Relaxed structures from a DFT study of CH3CCHCCH2 adsorbed on Al/Ir-terminated IrAl(110)

They can include metastable forms and reference structures, such as a clean host or a free molecule. Learned potentials proposed many of the starting structures, and made any amorphous part.

A slab (Al32C5H6Ir32), relaxed in rev-vdW-DF2 with the first 32 atoms held:
75
Lattice="10.4141 0 0 -3.4714 9.8185 0 0 0 22.5" pbc="T T F"
Ir 0.868 1.227 6
Al 3.471 1.227 6
Ir 6.075 1.227 6
Al 8.678 1.227 6
Al 0 3.682 6
Ir 2.603 3.682 6
Al 5.207 3.682 6
Ir 7.81 3.682 6
Ir -0.868 6.136 6
Al 1.736 6.136 6
Ir 4.339 6.136 6
Al 6.943 6.136 6
Al -1.736 8.591 6
Ir 0.868 8.591 6
Al 3.471 8.591 6
Ir 6.075 8.591 6
Al 0 0 8.126
Ir 2.603 0 8.126
Al 5.207 0 8.126
Ir 7.81 0 8.126
Ir -0.868 2.455 8.126
Al 1.736 2.455 8.126
Ir 4.339 2.455 8.126
Al 6.943 2.455 8.126
Al -1.736 4.909 8.126
Ir 0.868 4.909 8.126
Al 3.471 4.909 8.126
Ir 6.075 4.909 8.126
Ir -2.603 7.364 8.126
Al 0 7.364 8.126
Ir 2.603 7.364 8.126
Al 5.207 7.364 8.126
Ir 0.865 1.23 10.19
Ir 6.113 1.214 10.22
Al -0.005 3.675 10.248
Ir 2.604 3.687 10.204
Ir 7.814 3.679 10.196
Ir -0.872 6.133 10.191
Ir 4.317 6.152 10.234
Ir 0.884 8.577 10.195
Ir 6.044 8.607 10.217
Al 3.483 1.224 10.269
Al 8.678 1.234 10.296
Al 5.202 3.684 10.263
Al 1.73 6.124 10.282
Al 6.937 6.137 10.267
Al -1.73 8.591 10.251
Al 3.463 8.595 10.305
Ir 2.586 -0.001 12.265
Ir -0.856 2.48 12.278
Ir 4.331 2.476 12.27
Ir 0.824 4.871 12.25
Ir 6.058 4.909 12.261
Ir -2.601 7.389 12.257
Ir 2.501 7.406 12.335
Al 0.004 0.023 12.418
Ir 4.267 9.785 12.419
Al 5.154 0.031 12.521
Al 1.747 2.446 12.503
Al 6.945 2.455 12.499
Al 8.648 4.926 12.516
Al 5.259 7.342 12.539
Al -0.035 7.361 12.508
Al 3.481 4.897 12.73
C 3.297 6.91 14.157
C 4.693 9.027 14.277
H 2.027 5.247 14.716
C 4.32 7.754 14.731
C 3.03 5.677 14.788
H 6.6 9.778 14.996
H 8.724 1.071 15.224
C 8.994 0.008 15.254
H 3.603 5.384 15.678
H 4.713 7.435 15.709
H 5.423 9.445 16.283

A slab (Al32C5H6Ir32), relaxed in rev-vdW-DF2 with the first 32 atoms held:
75
Lattice="10.4141 0 0 -3.4714 9.8185 0 0 0 22.5" pbc="T T F"
Ir 0.868 1.227 6
Al 3.471 1.227 6
Ir 6.075 1.227 6
Al 8.678 1.227 6
Al 0 3.682 6
Ir 2.603 3.682 6
Al 5.207 3.682 6
Ir 7.81 3.682 6
Ir -0.868 6.136 6
Al 1.736 6.136 6
Ir 4.339 6.136 6
Al 6.943 6.136 6
Al -1.736 8.591 6
Ir 0.868 8.591 6
Al 3.471 8.591 6
Ir 6.075 8.591 6
Al 0 0 8.126
Ir 2.603 0 8.126
Al 5.207 0 8.126
Ir 7.81 0 8.126
Ir -0.868 2.455 8.126
Al 1.736 2.455 8.126
Ir 4.339 2.455 8.126
Al 6.943 2.455 8.126
Al -1.736 4.909 8.126
Ir 0.868 4.909 8.126
Al 3.471 4.909 8.126
Ir 6.075 4.909 8.126
Ir -2.603 7.364 8.126
Al 0 7.364 8.126
Ir 2.603 7.364 8.126
Al 5.207 7.364 8.126
Ir 0.898 1.213 10.219
Ir 6.068 1.232 10.202
Ir 2.554 3.705 10.238
Ir 7.807 3.677 10.195
Ir -0.868 6.136 10.217
Ir 4.344 6.127 10.197
Ir 6.104 8.549 10.208
Ir 0.85 8.622 10.207
Al 3.489 8.605 10.24
Al 8.68 1.218 10.27
Al 3.474 1.25 10.311
Al -0.01 3.676 10.28
Al 5.193 3.677 10.264
Al 1.749 6.142 10.292
Al 6.936 6.112 10.279
Al -1.737 8.59 10.279
Ir 4.357 2.483 12.3
Ir 9.541 2.451 12.277
Ir 6.059 4.875 12.285
Ir 2.703 7.424 12.257
Ir 4.332 9.808 12.275
Al 10.347 0.021 12.444
Ir 0.853 4.934 12.415
Al 8.629 4.882 12.446
Ir -2.559 7.395 12.364
Al 0.181 7.373 12.361
Ir -0.914 9.746 12.414
Al 5.21 0.039 12.521
Al 1.746 2.433 12.502
Al 3.476 4.933 12.495
Al 6.951 2.428 12.551
Al 5.274 7.365 12.555
C -1.338 7.731 13.991
C 0.301 5.694 14.272
C -1.38 9.118 14.482
C -0.392 6.844 14.661
H -2.36 9.489 14.801
H -0.598 9.403 15.201
H 2.08 5.045 15.327
H 0.744 3.895 15.371
C 0.985 4.967 15.412
H -0.182 7.17 15.691
H 0.679 5.366 16.394

A slab (Al32C5H6Ir32), relaxed in rev-vdW-DF2 with the first 32 atoms held:
75
Lattice="10.4141 0 0 -3.4714 9.8185 0 0 0 22.5" pbc="T T F"
Ir 0.868 1.227 6
Al 3.471 1.227 6
Ir 6.075 1.227 6
Al 8.678 1.227 6
Al 0 3.682 6
Ir 2.603 3.682 6
Al 5.207 3.682 6
Ir 7.81 3.682 6
Ir -0.868 6.136 6
Al 1.736 6.136 6
Ir 4.339 6.136 6
Al 6.943 6.136 6
Al -1.736 8.591 6
Ir 0.868 8.591 6
Al 3.471 8.591 6
Ir 6.075 8.591 6
Al 0 0 8.126
Ir 2.603 0 8.126
Al 5.207 0 8.126
Ir 7.81 0 8.126
Ir -0.868 2.455 8.126
Al 1.736 2.455 8.126
Ir 4.339 2.455 8.126
Al 6.943 2.455 8.126
Al -1.736 4.909 8.126
Ir 0.868 4.909 8.126
Al 3.471 4.909 8.126
Ir 6.075 4.909 8.126
Ir -2.603 7.364 8.126
Al 0 7.364 8.126
Ir 2.603 7.364 8.126
Al 5.207 7.364 8.126
Ir 0.868 1.232 10.204
Ir 6.078 1.224 10.196
Al 8.674 1.221 10.248
Ir 2.582 3.698 10.234
Ir 7.806 3.678 10.191
Ir -0.852 6.122 10.195
Ir 4.308 6.153 10.217
Ir 0.906 8.578 10.219
Ir 6.072 8.594 10.19
Al 3.467 1.23 10.263
Al -0.005 3.669 10.282
Al 5.201 3.683 10.267
Al 1.727 6.141 10.305
Al 6.948 6.136 10.251
Al -1.724 8.588 10.268
Al 3.471 8.598 10.296
Ir 2.595 0.022 12.27
Ir 7.822 0.026 12.278
Ir 9.502 2.417 12.25
Ir 4.322 2.455 12.262
Ir 6.076 4.934 12.257
Ir 0.764 4.951 12.335
Ir 7.792 7.364 12.265
Ir 2.531 7.331 12.419
Al 5.21 7.387 12.419
Al 5.209 0.001 12.499
Al 6.912 2.472 12.516
Al 3.523 4.888 12.54
Al 8.642 4.906 12.508
Al -0.054 7.395 12.52
Al -3.46 9.811 12.502
Al 1.745 2.442 12.732
C 1.56 4.455 14.157
C 2.952 6.575 14.278
H 0.29 2.792 14.716
C 2.582 5.301 14.731
C 1.294 3.221 14.788
H 4.86 7.296 15.02
H 3.533 8.443 15.209
C 3.779 7.375 15.258
H 1.866 2.929 15.678
H 2.975 4.982 15.709
H 3.653 7.009 16.29

A slab (Al32C5H6Ir32), relaxed in rev-vdW-DF2 with the first 32 atoms held:
75
Lattice="10.4141 0 0 -3.4714 9.8185 0 0 0 22.5" pbc="T T F"
Ir 0.868 1.227 6
Al 3.471 1.227 6
Ir 6.075 1.227 6
Al 8.678 1.227 6
Al 0 3.682 6
Ir 2.603 3.682 6
Al 5.207 3.682 6
Ir 7.81 3.682 6
Ir -0.868 6.136 6
Al 1.736 6.136 6
Ir 4.339 6.136 6
Al 6.943 6.136 6
Al -1.736 8.591 6
Ir 0.868 8.591 6
Al 3.471 8.591 6
Ir 6.075 8.591 6
Al 0 0 8.126
Ir 2.603 0 8.126
Al 5.207 0 8.126
Ir 7.81 0 8.126
Ir -0.868 2.455 8.126
Al 1.736 2.455 8.126
Ir 4.339 2.455 8.126
Al 6.943 2.455 8.126
Al -1.736 4.909 8.126
Ir 0.868 4.909 8.126
Al 3.471 4.909 8.126
Ir 6.075 4.909 8.126
Ir -2.603 7.364 8.126
Al 0 7.364 8.126
Ir 2.603 7.364 8.126
Al 5.207 7.364 8.126
Ir 0.929 1.185 10.233
Ir 6.08 1.239 10.193
Ir 2.602 3.681 10.202
Ir 7.809 3.683 10.197
Ir -0.877 6.127 10.193
Ir 4.277 6.181 10.246
Ir 0.887 8.577 10.242
Ir 6.075 8.594 10.202
Al 3.485 1.228 10.292
Al 8.698 1.238 10.258
Al -0.003 3.66 10.257
Al 5.209 3.7 10.262
Al 1.717 6.126 10.288
Al 6.926 6.128 10.261
Al -1.733 8.577 10.29
Al 3.475 8.613 10.288
Ir 7.843 0.05 12.275
Ir -0.864 2.454 12.278
Ir 4.356 2.497 12.281
Ir 0.832 4.861 12.275
Ir 6.053 4.925 12.277
Ir 7.776 7.334 12.279
Al 5.253 0.113 12.401
Al -0.088 7.279 12.401
Al 0.003 0.007 12.501
Al 1.734 2.448 12.498
Al 3.456 4.902 12.462
Ir 2.537 7.413 12.469
Al 5.21 7.381 12.461
Ir -0.85 9.798 12.487
Al 6.962 2.501 12.566
Al 8.641 4.877 12.566
C 1.737 7.983 14.221
C -0.361 9.399 14.384
C 2.866 7.192 14.607
C 0.745 8.662 14.905
H 2.679 6.205 15.043
H 3.735 7.707 15.033
H 1.602 0.945 15.196
C 2.175 0.053 15.472
H -2.029 9.063 15.657
H 0.822 8.602 16
H 2.709 0.236 16.419

A slab (Al32C5H6Ir32), relaxed in rev-vdW-DF2 with the first 32 atoms held:
75
Lattice="10.4141 0 0 -3.4714 9.8185 0 0 0 22.5" pbc="T T F"
Ir 0.868 1.227 6
Al 3.471 1.227 6
Ir 6.075 1.227 6
Al 8.678 1.227 6
Al 0 3.682 6
Ir 2.603 3.682 6
Al 5.207 3.682 6
Ir 7.81 3.682 6
Ir -0.868 6.136 6
Al 1.736 6.136 6
Ir 4.339 6.136 6
Al 6.943 6.136 6
Al -1.736 8.591 6
Ir 0.868 8.591 6
Al 3.471 8.591 6
Ir 6.075 8.591 6
Al 0 0 8.126
Ir 2.603 0 8.126
Al 5.207 0 8.126
Ir 7.81 0 8.126
Ir -0.868 2.455 8.126
Al 1.736 2.455 8.126
Ir 4.339 2.455 8.126
Al 6.943 2.455 8.126
Al -1.736 4.909 8.126
Ir 0.868 4.909 8.126
Al 3.471 4.909 8.126
Ir 6.075 4.909 8.126
Ir -2.603 7.364 8.126
Al 0 7.364 8.126
Ir 2.603 7.364 8.126
Al 5.207 7.364 8.126
Ir 0.906 1.196 10.239
Ir 6.084 1.244 10.177
Ir 2.564 3.701 10.216
Ir 7.812 3.677 10.195
Ir -0.849 6.098 10.2
Al 6.925 6.136 10.244
Ir 4.296 6.181 10.232
Ir 0.87 8.584 10.21
Ir 6.074 8.598 10.202
Al 3.478 1.239 10.278
Al 8.693 1.224 10.253
Al -0.001 3.65 10.287
Al 5.2 3.714 10.259
Al 1.735 6.133 10.306
Al -1.736 8.591 10.312
Al 3.478 8.606 10.301
Ir 7.846 0.054 12.284
Ir 9.536 2.412 12.277
Ir 4.362 2.518 12.252
Ir 6.074 4.949 12.277
Ir 7.748 7.309 12.27
Ir 2.701 0.04 12.374
Al 5.288 0.11 12.367
Ir 0.939 4.881 12.425
Al -0.156 7.292 12.353
Ir 2.516 7.398 12.384
Al 1.749 2.439 12.511
Al 6.946 2.502 12.543
Al 3.513 4.943 12.522
Al 8.651 4.859 12.456
Al 5.152 7.394 12.55
Al -3.422 9.788 12.536
C 1.205 7.861 13.948
C 0.632 9.229 14.183
C 0.582 5.444 14.318
H 4.86 0.168 14.481
C 0.622 6.81 14.696
H -0.459 3.672 15.035
H -0.152 9.275 14.953
C 0.206 4.47 15.399
H 0.116 7.089 15.635
H 1.126 3.961 15.74
H -0.242 4.969 16.274
